Relaxed crystal structures

Sr10Al2ClF25 (Fd-3m), relaxed in r2SCAN:
{"group": "Fd-3m", "origin": 2, "cell": {"a": 16.381}, "sites": [["Sr", "32e", 0.2103, 0.2103, 0.2103], ["Sr", "48f", 0.4304, 0.125, 0.125], ["Al", "16c", 0, 0, 0], ["Cl", "8b", 0.375, 0.375, 0.375], ["F", "8a", 0.125, 0.125, 0.125], ["F", "96g", 0.0219, 0.0219, 0.3573], ["F", "96g", 0.0723, 0.0723, 0.9625]]}

Sr7Cl2F12 (P-6), relaxed in r2SCAN:
{"group": "P-6", "cell": {"a": 9.997, "c": 3.903}, "sites": [["Sr", "1a", 0, 0, 0], ["Sr", "3j", 0.4091, 0.3012, 0], ["Sr", "3k", 0.1119, 0.3993, 0.5], ["Cl", "1c", "1/3", "2/3", 0], ["Cl", "1f", "2/3", "1/3", 0.5], ["F", "3j", 0.4297, 0.0636, 0], ["F", "3j", 0.1555, 0.2757, 0], ["F", "3k", 0.3884, 0.4376, 0.5], ["F", "3k", 0.2154, 0.0974, 0.5]]}

Sr7ClF13 (P-6), relaxed in r2SCAN:
{"group": "P-6", "cell": {"a": 9.926, "c": 3.85}, "sites": [["Sr", "1a", 0, 0, 0], ["Sr", "3j", 0.4215, 0.3035, 0], ["Sr", "3k", 0.1164, 0.3986, 0.5], ["Cl", "1c", "1/3", "2/3", 0], ["F", "1f", "2/3", "1/3", 0.5], ["F", "3j", 0.4286, 0.0644, 0], ["F", "3j", 0.1636, 0.2772, 0], ["F", "3k", 0.3956, 0.439, 0.5], ["F", "3k", 0.2164, 0.0958, 0.5]]}

SrAlF5 (I4/m), relaxed in r2SCAN:
{"group": "I4/m", "cell": {"a": 14.127, "c": 7.146}, "sites": [["Sr", "8h", 0.0518, 0.2218, 0], ["Sr", "8h", 0.2536, 0.4307, 0], ["Al", "4c", 0, 0.5, 0], ["Al", "4e", 0, 0, 0.2523], ["Al", "8h", 0.1824, 0.6653, 0], ["F", "2a", 0, 0, 0], ["F", "2b", 0, 0, 0.5], ["F", "4d", 0, 0.5, 0.25], ["F", "8h", 0.065, 0.3905, 0], ["F", "8h", 0.1147, 0.5535, 0], ["F", "8h", 0.2308, 0.2545, 0], ["F", "16i", 0.0422, 0.881, 0.2425], ["F", "16i", 0.1012, 0.7096, 0.173], ["F", "16i", 0.1057, 0.2446, 0.3278]]}

Sr7ClF13 (P3), relaxed in r2SCAN:
{"group": "P3", "cell": {"a": 9.928, "c": 3.887}, "sites": [["Sr", "1a", 0, 0, 0], ["Sr", "3d", 0.4202, 0.3035, 0.0268], ["Sr", "3d", 0.1164, 0.3979, 0.5069], ["Cl", "1b", "1/3", "2/3", 0.0113], ["F", "1c", "2/3", "1/3", 0.3403], ["F", "3d", 0.4267, 0.0627, -0.0029], ["F", "3d", 0.1628, 0.2773, 0.0077], ["F", "3d", 0.3965, 0.4385, 0.5168], ["F", "3d", 0.2158, 0.0957, 0.502]]}

Sr3ClF5 (Amm2), relaxed in r2SCAN:
{"group": "Amm2", "cell": {"a": 3.883, "b": 11.512, "c": 6.512}, "sites": [["Sr", "2b", 0.5, 0, 0], ["Sr", "4d", 0, 0.3207, 0.9699], ["Cl", "2b", 0.5, 0, 0.5574], ["F", "2a", 0, 0, 0.228], ["F", "4d", 0, 0.1281, 0.8492], ["F", "4e", 0.5, 0.294, 0.6802]]}
